Relaxed structures from a DFT study of interstitial H in amorphous In-Ga-Zn oxide (In:Ga:Zn = 1:3:6)

They can include metastable forms and reference structures, such as a clean host or a free molecule. Learned potentials proposed many of the starting structures, and made any amorphous part.

A periodic cell (Ga21HIn7O84Zn42, charge -1), relaxed in HSE06:
155
Lattice="12.533 0 0 0 12.533 0 0 0 12.533" pbc="T T T"
Zn 12.176 8.628 0.061
Ga 5.644 9.817 0.149
Zn 10.789 2.555 0.158
Ga 12.384 5.494 0.202
Zn 8.098 0.602 0.376
O 1.648 5.148 0.364
Zn 9.784 10.292 0.388
In 8.242 4.469 0.571
Zn 2.668 11.069 0.555
O 6.199 4.95 0.747
O 3.757 7.486 0.854
O 8.194 9.38 0.945
O 11.673 10.396 0.881
O 11.465 4.167 1.064
O 8.275 2.486 1.216
O 12.045 7.039 1.239
O 11.186 0.998 1.268
Zn 4.761 0.915 1.505
Zn 2.687 6.075 1.623
O 1.911 9.639 1.609
O 6.663 0.247 1.711
O 3.063 12.518 1.798
O 5.131 10.034 1.883
O 8.78 5.783 2.131
Zn 10.411 6.708 2.237
Zn 5.454 4.241 2.349
Zn 0.277 10.334 2.446
In 3.493 8.836 2.645
Zn 7.204 1.882 2.718
O 5.064 2.416 2.722
Zn 8.127 8.816 2.752
Zn 12.108 4.063 2.917
Zn 6.079 11.389 2.92
O 4.055 5.4 2.968
Ga 11.479 0.836 3.051
Zn 0.302 7.34 3.123
O 9.994 8.407 3.106
O 0.326 12.145 3.169
O 2.131 7.02 3.318
Ga 2.152 12.366 3.379
H 9.201 3.71 3.727
O 11.587 5.885 3.677
O 9.818 0.403 3.775
O 1.372 4.121 3.764
O 7.603 10.47 3.836
O 11.748 2.424 3.911
Ga 8.188 5.741 3.907
O 6.583 4.845 3.981
O 7.323 7.481 3.951
O 0.046 9.132 3.96
Zn 5.44 6.505 4.061
Ga 2.599 5.348 4.171
O 5.016 0.085 4.262
O 2.457 1.381 4.318
Ga 4.237 1.802 4.273
O 4.594 8.286 4.272
O 2.612 10.829 4.339
Zn 9.377 2.304 4.517
Ga 9.019 11.495 4.517
O 7.364 1.831 4.632
Ga 10.84 8.909 4.601
Zn 0.979 2.573 4.923
In 6.487 8.978 5.319
Zn 6.517 3.408 5.373
Ga 11.108 5.884 5.443
Zn 1.317 9.79 5.358
O 9.242 5.607 5.504
O 10.144 10.357 5.457
Zn 6.472 0.192 5.571
O 4.627 3.002 5.6
Zn 3.908 11.465 5.627
O 3.254 5.542 5.843
O 11.241 7.66 5.899
Zn 3.678 7.497 6.011
O 5.601 10.717 6.105
O 8.307 12.076 6.105
O 5.636 7.204 6.283
O 0.019 1.23 6.352
O 11.803 4.647 6.53
O 2.254 8.567 6.529
O 9.464 2.678 6.591
O 1.905 3.266 6.882
Ga 3.658 3.907 6.917
O 7.108 4.481 6.917
O 7.815 9.332 6.922
O 3.405 0.205 7.017
Zn 11.41 2.706 7.029
Ga 8.95 4.442 6.977
O 0.25 10.48 6.96
Zn 1.879 1.344 7.325
Ga 9.229 10.697 7.291
Ga 12.193 12.209 7.336
O 6.355 1.015 7.369
Ga 6.107 5.931 7.445
Zn 11.653 8.788 7.354
In 8.439 0.958 7.641
Zn 0.735 4.56 7.864
Zn 6.441 10.644 7.852
O 10.431 12.177 7.85
Ga 4.684 0.944 8.088
O 4.584 5.139 8.133
Zn 1.648 9.233 8.153
O 10.047 9.301 8.31
Zn 8.34 8.296 8.446
O 4.105 2.626 8.473
O 0.756 0.421 8.736
O 9.403 5.057 8.69
O 8.013 11.505 8.679
O 11.989 3.335 8.837
O 7.045 6.738 8.871
O 12.523 8.31 9.023
O 5.229 9.682 8.968
O 1.581 5.795 9.116
O 9.239 1.699 9.331
Zn 3.439 6.024 9.474
O 2.336 10.288 9.514
Zn 5.107 3.717 9.66
O 4.66 12.409 9.675
Ga 7.983 5.42 9.82
Zn 10.368 0.179 9.943
Zn 0.276 1.993 9.935
Ga 4.051 10.63 9.93
O 7.011 3.866 9.968
Zn 10.774 4.303 9.992
Zn 5.944 8.268 10.021
Zn 11.022 9.432 10.003
Zn 1.009 11.519 10.031
Ga 0.477 6.895 10.102
O 7.876 9.014 10.187
O 11.648 11.204 10.436
Ga 8.192 2.545 10.525
O 4.192 7.414 10.511
Zn 7.999 10.975 10.561
O 1.729 2.521 11.035
O 4.157 4.769 11.013
O 11.854 5.69 10.958
Ga 5.633 0.298 11.208
O 11.436 1.379 11.166
O 7.153 1.268 11.254
O 9.461 3.562 11.452
Zn 2.465 4.109 11.547
O 8.272 6.014 11.525
O 1.088 7.91 11.512
O 10.389 8.684 11.674
O 6.361 11.188 11.669
Zn 2.91 8.361 11.769
O 3.914 10.128 11.784
Zn 2.565 1.102 11.868
In 8.388 8.012 11.934
O 9.263 11.88 11.873
O 1.443 12.082 11.907
O 6.209 8.132 12.104
O 4.408 1.19 12.178
In 5.095 6.317 12.219
In 11.894 12.233 12.36

A periodic cell (Ga21HIn7O84Zn42, charge -1), relaxed in r2SCAN:
155
Lattice="12.533 0 0 0 12.533 0 0 0 12.533" pbc="T T T"
Zn 12.162 8.582 0.13
Ga 5.745 9.852 0.196
Zn 7.912 0.006 0.272
Ga 12.297 5.493 0.302
Zn 10.501 2.54 0.373
In 8.183 4.561 0.399
O 1.583 5.152 0.378
Zn 9.832 10.215 0.388
Zn 2.734 11.128 0.555
O 6.226 5.055 0.93
O 3.78 7.468 0.867
O 8.105 9.541 0.886
O 11.693 10.404 0.887
O 8.837 6.552 1.053
O 11.377 4.165 1.159
O 11.289 1.022 1.308
O 8.595 2.781 1.349
O 11.925 7.031 1.327
Zn 4.783 0.977 1.497
Zn 2.714 6.037 1.603
H 8.064 6.668 1.634
O 1.913 9.689 1.578
O 6.734 0.296 1.737
O 5.137 10.09 1.902
O 3.135 12.522 1.855
Zn 5.508 4.241 2.476
Zn 10.241 6.622 2.508
Zn 0.281 10.335 2.463
Zn 7.421 1.93 2.602
In 3.476 8.844 2.613
O 5.138 2.404 2.749
Zn 8.118 8.944 2.701
Zn 6.026 11.455 2.949
Zn 12.05 4.044 2.983
O 4.014 5.332 3.009
Ga 11.485 0.805 3.08
Zn 0.27 7.335 3.097
O 9.993 8.53 3.075
O 0.349 12.149 3.233
O 2.089 6.96 3.3
Ga 2.178 12.37 3.408
O 9.822 0.26 3.685
O 1.298 3.995 3.82
O 11.626 5.864 3.766
O 7.266 7.575 3.847
O 7.544 10.502 3.844
O 11.405 2.444 3.984
Ga 8.294 5.841 3.956
Zn 5.421 6.52 4.035
O 0.065 9.132 3.978
O 6.635 4.928 4.058
Ga 2.515 5.29 4.162
O 5.071 0.114 4.31
Ga 4.251 1.817 4.279
O 4.522 8.29 4.262
O 2.472 1.383 4.362
O 2.629 10.815 4.351
O 7.625 2.02 4.512
Ga 9.021 11.415 4.503
Ga 10.85 8.897 4.611
Zn 9.553 2.076 4.671
Zn 0.997 2.562 5.092
Zn 6.567 3.405 5.341
In 6.449 8.981 5.27
Zn 1.324 9.785 5.377
Ga 11.136 5.856 5.539
O 10.155 10.337 5.5
Zn 6.493 0.098 5.6
O 4.666 3.011 5.603
O 9.296 5.491 5.642
Zn 3.886 11.452 5.655
O 3.145 5.503 5.855
O 11.22 7.659 5.932
Zn 3.617 7.451 5.955
O 5.584 10.712 6.122
O 8.323 12.104 6.064
O 5.587 7.15 6.177
O 0.013 1.25 6.354
O 2.228 8.534 6.547
O 11.945 4.618 6.554
O 9.509 2.622 6.653
O 1.904 3.225 6.938
Ga 3.649 3.894 6.907
O 7.817 9.305 6.887
O 7.077 4.399 6.958
O 0.273 10.484 6.987
O 3.407 0.171 7.051
Zn 11.444 2.73 7.106
Ga 8.921 4.366 7.051
O 6.387 1.062 7.308
Ga 6.059 5.886 7.341
Ga 9.251 10.655 7.283
Ga 12.198 12.215 7.35
Zn 11.693 8.784 7.376
Zn 1.93 1.347 7.484
In 8.465 0.92 7.67
Zn 6.443 10.562 7.845
O 10.429 12.146 7.858
Zn 0.777 4.549 7.963
Ga 4.732 0.931 8.056
O 4.554 5.118 8.121
Zn 1.683 9.211 8.184
O 10.06 9.265 8.326
Zn 8.368 8.207 8.377
O 4.067 2.576 8.464
O 7.993 11.463 8.639
O 9.373 5.024 8.732
O 7.004 6.73 8.712
O 0.729 0.441 8.772
O 11.964 3.362 8.901
O 0.028 8.276 9.048
O 5.244 9.649 8.988
O 1.601 5.701 9.3
O 9.235 1.613 9.393
Zn 3.476 6.039 9.481
O 2.364 10.289 9.53
Zn 5.033 3.664 9.678
Ga 7.812 5.325 9.665
O 4.731 12.398 9.652
O 6.956 3.695 9.834
Zn 10.356 0.113 10.018
Zn 0.173 1.996 10.023
Zn 10.754 4.34 10.048
Zn 5.971 8.208 10.009
Zn 11.051 9.411 10.023
Ga 4.084 10.618 9.951
Zn 1.035 11.515 10.038
O 7.887 8.909 10.138
Ga 0.483 6.89 10.195
O 4.203 7.429 10.519
Zn 8.024 10.827 10.469
O 11.699 11.179 10.452
Ga 8.193 2.504 10.552
O 1.773 2.583 10.871
O 4.168 4.755 11.039
O 11.801 5.725 11.036
Ga 5.657 0.352 11.174
O 11.351 1.381 11.238
O 7.692 5.998 11.326
O 9.42 3.633 11.404
Zn 2.356 4.232 11.45
O 7.168 1.322 11.452
O 1.108 7.935 11.577
Zn 2.59 1.186 11.74
O 10.393 8.646 11.672
O 6.462 11.267 11.716
O 9.296 11.743 11.741
Zn 2.944 8.385 11.809
O 3.983 10.163 11.806
In 8.389 7.937 11.94
O 1.509 12.141 11.896
O 6.217 8.18 12.122
O 4.408 1.183 12.172
In 5.179 6.312 12.196
In 11.958 12.257 12.386

A periodic cell (Ga21HIn7O84Zn42, charge -1), relaxed in HSE06:
155
Lattice="12.533 0 0 0 12.533 0 0 0 12.533" pbc="T T T"
Zn 12.146 8.562 0.124
Ga 5.718 9.85 0.182
Zn 7.9 0.012 0.253
Ga 12.31 5.486 0.297
Zn 10.494 2.545 0.381
In 8.164 4.567 0.371
O 1.594 5.156 0.382
Zn 9.839 10.206 0.367
Zn 2.73 11.121 0.573
O 6.208 5.031 0.892
O 3.787 7.46 0.859
O 8.126 9.516 0.888
O 11.7 10.396 0.88
O 8.854 6.528 1.014
O 11.418 4.144 1.148
O 11.225 0.983 1.302
O 8.584 2.8 1.315
O 11.942 7.016 1.327
Zn 4.791 1 1.498
Zn 2.714 6.041 1.61
H 8.123 6.646 1.64
O 1.937 9.686 1.609
O 6.738 0.303 1.734
O 3.142 0.002 1.852
O 5.134 10.091 1.891
Zn 5.505 4.256 2.47
Zn 10.25 6.61 2.506
Zn 0.287 10.336 2.462
Zn 7.442 1.933 2.592
In 3.501 8.822 2.595
Zn 8.13 8.943 2.712
O 5.139 2.416 2.755
Zn 6.039 11.455 2.938
Zn 12.071 4.041 2.983
O 4.016 5.342 3.008
Ga 11.481 0.799 3.067
Zn 0.272 7.335 3.108
O 10 8.52 3.08
O 0.363 12.168 3.186
O 2.089 6.953 3.301
Ga 2.184 12.386 3.402
O 9.847 0.25 3.722
O 1.319 3.994 3.815
O 11.643 5.857 3.772
O 7.548 10.51 3.848
Ga 8.294 5.851 3.942
O 7.258 7.595 3.868
O 11.428 2.432 3.968
O 6.634 4.945 4.042
Zn 5.423 6.527 4.049
O 0.055 9.136 3.98
Ga 2.525 5.29 4.16
O 5.089 0.116 4.316
Ga 4.272 1.815 4.284
O 4.514 8.294 4.257
O 2.492 1.391 4.356
O 2.604 10.856 4.378
O 7.671 2.079 4.483
Ga 9.02 11.415 4.517
Ga 10.846 8.891 4.614
Zn 9.583 2.081 4.685
Zn 1.016 2.562 5.088
Zn 6.578 3.422 5.32
In 6.445 8.975 5.277
Zn 1.313 9.795 5.379
Ga 11.132 5.849 5.534
O 10.136 10.319 5.505
Zn 6.466 0.032 5.646
O 4.681 3.01 5.605
O 9.3 5.477 5.635
Zn 3.876 11.462 5.666
O 3.155 5.501 5.847
O 11.22 7.651 5.928
Zn 3.6 7.456 5.95
O 5.569 10.691 6.126
O 8.319 12.103 6.069
O 5.575 7.159 6.181
O 0.018 1.25 6.368
O 11.938 4.619 6.555
O 2.234 8.56 6.551
O 9.511 2.621 6.672
O 1.917 3.227 6.939
Ga 3.66 3.89 6.902
O 7.08 4.415 6.944
O 7.806 9.304 6.888
Ga 8.92 4.366 7.047
O 0.254 10.489 6.991
O 3.411 0.182 7.062
Zn 11.449 2.733 7.124
O 6.387 1.032 7.329
Ga 6.056 5.89 7.335
Ga 9.245 10.652 7.288
Zn 11.674 8.777 7.376
Ga 12.189 12.218 7.361
Zn 1.919 1.343 7.481
In 8.464 0.91 7.67
Zn 6.441 10.543 7.85
O 10.421 12.144 7.853
Zn 0.78 4.555 7.951
Ga 4.73 0.938 8.068
O 4.556 5.12 8.112
Zn 1.657 9.229 8.183
O 10.049 9.265 8.326
Zn 8.362 8.209 8.379
O 4.078 2.583 8.466
O 7.994 11.452 8.636
O 9.368 5.033 8.723
O 7.004 6.726 8.702
O 0.718 0.445 8.779
O 11.977 3.371 8.913
O 0.017 8.281 9.046
O 5.244 9.66 9.012
O 1.597 5.744 9.257
O 9.215 1.599 9.391
Zn 3.471 6.026 9.481
O 2.362 10.316 9.514
Zn 5.042 3.677 9.673
Ga 7.812 5.329 9.658
O 4.725 12.403 9.661
O 6.961 3.701 9.823
Zn 10.345 0.112 10.034
Zn 0.176 2.005 10.042
Zn 10.753 4.36 10.04
Zn 5.968 8.204 10.01
Zn 11.049 9.412 10.019
Ga 4.073 10.629 9.951
O 7.883 8.897 10.145
Zn 1.029 11.526 10.052
Ga 0.484 6.896 10.186
Ga 8.188 2.506 10.541
O 4.21 7.413 10.521
Zn 7.998 10.816 10.468
O 11.693 11.179 10.463
O 1.761 2.568 10.932
O 4.169 4.758 11.037
O 11.817 5.728 11.034
Ga 5.645 0.356 11.18
O 11.349 1.372 11.245
O 7.674 6.009 11.312
O 7.159 1.321 11.431
O 9.403 3.647 11.384
Zn 2.39 4.198 11.499
O 1.106 7.943 11.563
O 10.384 8.633 11.661
O 6.441 11.269 11.721
O 9.277 11.727 11.731
Zn 2.575 1.172 11.803
Zn 2.946 8.368 11.8
O 3.968 10.161 11.801
In 8.38 7.936 11.945
O 1.493 12.131 11.921
O 6.21 8.184 12.124
O 4.407 1.196 12.174
In 5.184 6.315 12.188
In 11.949 12.251 12.389

A periodic cell (Ga21HIn7O84Zn42, charge -1), relaxed in r2SCAN:
155
Lattice="12.533 0 0 0 12.533 0 0 0 12.533" pbc="T T T"
Zn 10.946 2.587 0.074
Zn 12.211 8.605 0.062
Ga 12.443 5.489 0.236
Ga 5.671 9.835 0.17
Zn 7.904 12.498 0.318
O 1.723 5.201 0.393
Zn 9.808 10.116 0.503
Zn 2.672 11.067 0.518
In 8.047 4.394 0.718
O 6.017 5.019 0.788
O 3.737 7.591 0.881
O 11.676 10.352 0.882
O 8.112 9.375 0.956
O 11.548 4.141 1.104
O 11.11 1.019 1.233
O 12.073 7.04 1.262
Zn 4.783 0.965 1.471
O 1.907 9.674 1.59
O 3.021 0.083 1.709
Zn 2.72 6.149 1.677
O 6.746 0.377 1.765
O 5.115 10.158 1.882
O 8.687 6.004 2.06
Zn 10.389 6.769 2.198
Zn 5.407 4.288 2.419
Zn 0.277 10.336 2.438
Zn 7.197 2.143 2.575
O 5.006 2.443 2.706
In 3.483 8.928 2.697
H 9.514 3.836 2.783
Zn 8.107 8.752 2.754
Zn 6.089 11.465 2.949
Ga 11.483 0.856 3.007
Zn 12.117 4.113 2.979
O 10.037 8.537 3.029
O 4.034 5.456 3.053
Zn 0.289 7.357 3.15
O 0.327 12.163 3.121
Ga 2.149 12.392 3.324
O 2.12 7.085 3.376
O 9.334 3.967 3.722
O 11.541 5.941 3.687
O 9.839 0.397 3.762
O 1.349 4.155 3.844
O 7.6 10.489 3.805
O 11.724 2.427 3.91
Ga 8.254 5.669 3.903
O 6.571 4.882 4.026
O 7.362 7.489 4.009
O 0.069 9.174 3.973
Zn 5.482 6.549 4.084
O 5.011 0.121 4.246
Ga 2.568 5.407 4.234
O 2.431 1.385 4.31
Ga 4.205 1.836 4.271
O 4.62 8.329 4.291
O 2.647 10.831 4.262
O 7.401 1.907 4.522
Ga 9.017 11.492 4.495
Zn 9.414 2.2 4.612
Ga 10.849 8.937 4.585
Zn 0.954 2.574 4.954
In 6.506 9.002 5.316
Zn 1.346 9.813 5.349
Zn 6.521 3.414 5.383
Zn 6.502 0.256 5.506
Ga 11.065 5.906 5.465
O 10.136 10.369 5.469
O 4.615 3.027 5.6
O 9.202 5.711 5.638
Zn 3.914 11.467 5.598
O 3.197 5.583 5.923
O 11.266 7.695 5.889
Zn 3.706 7.521 6.049
O 5.614 10.762 6.097
O 8.302 12.117 6.079
O 0.022 1.249 6.35
O 5.642 7.212 6.307
O 11.783 4.653 6.538
O 2.311 8.641 6.535
O 9.473 2.688 6.605
O 1.89 3.265 6.883
Ga 3.639 3.929 6.926
O 7.817 9.343 6.94
O 0.268 10.489 6.948
O 3.404 0.198 6.994
O 7.104 4.432 6.96
Ga 8.955 4.464 7.027
Zn 11.421 2.715 7.063
O 6.354 1.102 7.292
Zn 1.899 1.358 7.343
Ga 9.232 10.698 7.277
Ga 12.218 12.216 7.32
Ga 6.119 5.912 7.442
Zn 11.654 8.81 7.357
In 8.421 0.981 7.651
Zn 0.725 4.583 7.848
Zn 6.435 10.655 7.842
O 10.441 12.19 7.814
Ga 4.698 0.954 8.043
O 4.598 5.117 8.145
Zn 1.64 9.228 8.166
O 10.042 9.304 8.321
Zn 8.348 8.252 8.432
O 4.057 2.603 8.489
O 0.776 0.429 8.742
O 8.006 11.513 8.67
O 9.408 5.023 8.758
O 12.02 3.327 8.864
O 7.048 6.704 8.886
O 12.517 8.312 9.028
O 5.255 9.663 8.963
O 1.576 5.814 9.073
O 9.224 1.654 9.371
Zn 3.426 6.021 9.458
O 2.342 10.296 9.521
Zn 5.116 3.689 9.648
O 4.77 12.385 9.614
Zn 10.451 0.182 9.829
Ga 7.951 5.356 9.861
Ga 4.066 10.631 9.897
Zn 0.355 2.004 9.961
O 7.014 3.768 9.985
Zn 10.787 4.269 10.045
Zn 5.949 8.233 10.008
Zn 10.993 9.386 10.039
Zn 1.011 11.524 10.048
Ga 0.483 6.885 10.102
O 7.9 8.948 10.194
O 11.64 11.17 10.382
O 4.149 7.444 10.489
Zn 8.082 10.871 10.503
Ga 8.232 2.497 10.627
O 4.135 4.767 10.959
O 11.893 5.664 10.987
O 11.459 1.343 11.116
Ga 5.651 0.336 11.171
O 1.626 2.514 11.283
O 7.199 1.262 11.449
O 9.511 3.511 11.517
O 1.104 7.92 11.501
Zn 2.514 4.077 11.604
O 8.151 5.928 11.578
O 10.383 8.593 11.709
Zn 2.904 8.423 11.774
O 3.966 10.181 11.765
O 6.472 11.254 11.758
O 9.33 11.683 11.885
O 1.38 12.048 11.929
In 8.355 7.922 11.98
Zn 2.489 1.084 12.113
O 4.391 1.178 12.143
O 6.18 8.159 12.083
In 5.011 6.363 12.202
In 11.784 12.181 12.336

A periodic cell (Ga21HIn7O84Zn42, charge -1), relaxed in HSE06:
155
Lattice="12.533 0 0 0 12.533 0 0 0 12.533" pbc="T T T"
Zn 10.921 2.575 0.088
Zn 12.19 8.591 0.065
Ga 12.432 5.486 0.237
Ga 5.648 9.836 0.155
Zn 7.889 12.509 0.29
O 1.71 5.207 0.385
Zn 9.818 10.136 0.434
Zn 2.687 11.081 0.542
In 8.033 4.407 0.724
O 6.011 5.039 0.77
O 3.732 7.582 0.869
O 8.152 9.354 0.947
O 11.684 10.357 0.878
O 11.56 4.129 1.099
O 11.098 0.995 1.237
O 12.068 7.03 1.266
Zn 4.781 0.97 1.48
O 1.931 9.685 1.616
O 3.036 0.08 1.737
Zn 2.709 6.146 1.67
O 6.745 0.366 1.76
O 5.119 10.145 1.873
O 8.691 5.992 2.072
Zn 10.394 6.755 2.224
Zn 5.398 4.296 2.399
Zn 0.282 10.334 2.443
Zn 7.194 2.127 2.576
O 5.018 2.449 2.71
In 3.5 8.902 2.676
H 9.439 3.801 2.785
Zn 8.13 8.759 2.757
Zn 6.099 11.452 2.945
Ga 11.481 0.848 3.009
Zn 12.108 4.104 2.982
O 4.029 5.456 3.04
O 10.044 8.513 3.059
O 0.335 12.17 3.101
Zn 0.287 7.358 3.161
Ga 2.151 12.396 3.338
O 2.117 7.072 3.366
O 9.337 3.957 3.727
O 11.551 5.934 3.702
O 9.847 0.39 3.776
O 1.354 4.152 3.831
O 7.615 10.491 3.804
O 11.736 2.412 3.907
Ga 8.255 5.664 3.905
O 6.573 4.884 4.009
O 7.361 7.492 4.008
O 0.064 9.174 3.98
Zn 5.486 6.547 4.075
Ga 2.57 5.399 4.222
O 5.03 0.129 4.251
O 2.445 1.391 4.311
Ga 4.216 1.834 4.269
O 4.615 8.321 4.275
O 2.632 10.859 4.297
O 7.405 1.91 4.524
Ga 9.024 11.488 4.506
Zn 9.414 2.195 4.629
Ga 10.853 8.932 4.601
Zn 0.962 2.573 4.943
In 6.51 8.985 5.313
Zn 6.519 3.427 5.367
Zn 1.343 9.821 5.359
Zn 6.517 0.275 5.511
Ga 11.068 5.903 5.474
O 10.136 10.363 5.476
O 4.621 3.021 5.6
O 9.209 5.698 5.635
Zn 3.928 11.48 5.602
O 3.206 5.574 5.903
O 11.266 7.688 5.897
Zn 3.693 7.519 6.028
O 5.619 10.734 6.073
O 8.314 12.119 6.083
O 5.636 7.216 6.302
O 0.018 1.244 6.366
O 11.79 4.654 6.541
O 2.307 8.64 6.539
O 9.467 2.686 6.625
O 1.901 3.265 6.893
Ga 3.646 3.925 6.92
O 7.101 4.449 6.945
O 7.821 9.334 6.928
O 3.417 0.208 7.002
Ga 8.946 4.462 7.028
O 0.257 10.494 6.96
Zn 11.419 2.721 7.072
O 6.368 1.076 7.312
Zn 1.895 1.35 7.338
Ga 9.232 10.693 7.283
Ga 12.206 12.218 7.341
Ga 6.113 5.919 7.436
Zn 11.649 8.809 7.362
In 8.43 0.96 7.666
Zn 6.435 10.644 7.815
O 10.436 12.179 7.842
Zn 0.73 4.578 7.856
Ga 4.706 0.964 8.047
O 4.592 5.128 8.133
Zn 1.635 9.238 8.165
O 10.039 9.302 8.324
Zn 8.348 8.252 8.426
O 4.086 2.616 8.479
O 0.774 0.429 8.746
O 8.002 11.497 8.658
O 9.395 5.031 8.753
O 12.012 3.336 8.872
O 7.042 6.7 8.88
O 12.521 8.307 9.024
O 5.268 9.691 8.981
O 1.572 5.818 9.087
O 9.2 1.628 9.388
Zn 3.428 6.024 9.453
O 2.351 10.312 9.508
O 4.756 12.404 9.626
Zn 5.115 3.712 9.65
Zn 10.418 0.154 9.891
Ga 7.947 5.364 9.861
Ga 4.066 10.648 9.898
Zn 0.335 2.002 9.963
O 7.017 3.779 9.98
Zn 10.778 4.289 10.043
Zn 5.945 8.237 10.001
Zn 11.011 9.39 10.031
Ga 0.481 6.889 10.108
Zn 1.018 11.529 10.054
O 7.894 8.93 10.191
O 11.658 11.164 10.418
O 4.152 7.447 10.487
Zn 8.034 10.854 10.487
Ga 8.224 2.506 10.626
O 4.133 4.784 10.961
O 11.89 5.675 10.991
O 11.466 1.329 11.138
Ga 5.641 0.347 11.174
O 1.653 2.524 11.234
O 7.179 1.281 11.447
O 9.509 3.509 11.507
O 1.096 7.934 11.495
Zn 2.501 4.099 11.595
O 8.16 5.938 11.575
O 10.381 8.589 11.691
Zn 2.901 8.422 11.762
O 3.954 10.185 11.761
O 6.449 11.259 11.754
O 9.302 11.688 11.833
O 1.406 12.061 11.936
In 8.354 7.925 11.974
Zn 2.499 1.105 12.08
O 6.177 8.168 12.082
O 4.392 1.18 12.154
In 5.011 6.378 12.194
In 11.838 12.188 12.355

A periodic cell (Ga21In7O84Zn42), relaxed in r2SCAN:
154
Lattice="12.533 0 0 0 12.533 0 0 0 12.533" pbc="T T T"
Zn 10.919 2.585 0.14
Zn 12.287 8.679 0.079
Ga 12.384 5.54 0.236
Ga 5.697 9.828 0.183
O 1.644 5.138 0.388
Zn 7.889 12.492 0.373
Zn 9.873 10.219 0.509
Zn 2.666 11.079 0.546
In 8.364 4.526 0.734
O 6.275 4.926 0.798
O 3.788 7.479 0.893
O 11.749 10.426 0.901
O 8.173 9.458 0.96
O 11.431 4.229 1.093
O 11.481 1.099 1.239
O 12.078 7.1 1.257
Zn 4.649 0.927 1.505
Zn 2.715 6.053 1.631
O 1.9 9.64 1.607
O 6.599 0.246 1.742
O 5.137 10.045 1.909
O 3.029 12.48 1.853
O 8.524 2.914 2.057
O 8.803 5.942 2.235
Zn 10.436 6.852 2.256
Zn 5.502 4.265 2.396
Zn 0.298 10.367 2.497
Zn 7.028 1.893 2.67
O 5.022 2.423 2.714
In 3.487 8.843 2.661
Zn 8.086 8.885 2.769
Ga 11.455 0.808 3.026
Zn 12.037 4.076 2.954
O 4.014 5.32 3.002
Zn 5.993 11.405 2.998
Zn 0.323 7.371 3.136
O 9.997 8.572 3.074
O 2.127 6.972 3.335
O 0.299 12.151 3.325
O 9.737 0.2 3.41
Ga 2.134 12.382 3.443
O 11.583 5.932 3.672
O 11.272 2.485 3.84
Zn 9.313 2.287 3.894
O 1.259 4.054 3.862
O 7.525 10.486 3.876
O 6.577 4.92 4.035
Ga 8.127 5.921 3.961
O 7.294 7.593 4.003
O 0.069 9.143 3.996
Ga 2.536 5.296 4.189
Zn 5.34 6.485 4.152
O 5.059 0.141 4.316
Ga 4.236 1.84 4.31
O 4.549 8.28 4.315
O 2.459 1.409 4.36
O 2.643 10.838 4.378
Ga 9.003 11.483 4.472
O 7.5 1.957 4.59
Ga 10.845 8.959 4.614
Zn 1.041 2.608 5.108
Zn 6.575 3.437 5.417
O 9.268 5.466 5.416
Ga 11.118 5.904 5.443
In 6.439 9.025 5.365
Zn 1.334 9.812 5.393
O 10.153 10.409 5.473
Zn 6.533 0.24 5.578
O 4.672 3.031 5.625
Zn 3.91 11.5 5.675
O 3.252 5.525 5.845
O 11.144 7.686 5.923
Zn 3.636 7.484 6.057
O 8.34 12.136 6.066
O 5.593 10.773 6.171
O 0.034 1.321 6.299
O 5.597 7.234 6.335
O 11.884 4.68 6.499
O 2.18 8.514 6.552
O 9.46 2.747 6.689
O 1.939 3.281 6.947
O 7.824 9.355 6.942
Zn 11.376 2.769 6.978
Ga 3.697 3.93 6.955
O 7.098 4.54 6.957
Ga 8.934 4.468 7.035
O 0.259 10.518 6.957
O 3.441 0.24 7.058
O 6.412 1.122 7.332
Ga 9.243 10.739 7.272
Ga 12.212 12.265 7.267
Zn 1.952 1.389 7.444
Zn 11.665 8.818 7.359
Ga 6.095 5.976 7.506
In 8.508 1.05 7.611
O 10.452 12.256 7.812
Zn 0.74 4.594 7.894
Zn 6.464 10.668 7.894
Ga 4.765 0.973 8.087
O 4.58 5.158 8.183
Zn 1.664 9.212 8.187
O 10.065 9.354 8.323
O 4.135 2.633 8.507
Zn 8.37 8.31 8.452
O 0.751 0.45 8.704
O 9.409 5.112 8.745
O 8.038 11.542 8.668
O 11.947 3.381 8.821
O 7.051 6.756 8.934
O 12.525 8.329 9.041
O 5.276 9.676 9.006
O 1.594 5.798 9.152
O 9.168 1.642 9.443
Zn 3.442 6.033 9.534
O 2.374 10.314 9.497
Zn 5.128 3.723 9.704
O 4.775 12.412 9.669
Zn 10.417 0.2 9.878
Zn 0.254 2.038 9.882
Ga 7.98 5.42 9.89
Ga 4.087 10.643 9.938
O 7.032 3.843 10.03
Zn 10.772 4.343 10.02
Zn 11.017 9.433 10.034
Zn 1.013 11.519 9.974
Ga 0.486 6.911 10.122
Zn 5.978 8.252 10.052
O 7.922 9.007 10.206
O 11.66 11.219 10.394
Zn 8.105 10.934 10.507
O 4.231 7.412 10.552
Ga 8.187 2.512 10.671
O 1.771 2.562 10.892
O 11.853 5.712 10.986
O 11.456 1.397 11.128
O 4.177 4.76 11.065
Ga 5.666 0.345 11.229
Zn 2.448 4.131 11.544
O 1.149 7.92 11.519
O 7.155 1.339 11.58
O 9.446 3.517 11.62
O 8.32 6.011 11.593
Zn 2.546 1.112 11.716
O 10.449 8.681 11.729
Zn 2.97 8.367 11.797
O 3.978 10.155 11.799
O 6.481 11.249 11.757
O 9.335 11.764 11.898
O 1.481 12.071 11.851
In 8.43 8.022 11.975
O 6.249 8.138 12.138
O 4.358 1.148 12.172
In 5.151 6.296 12.264
In 11.913 12.235 12.318
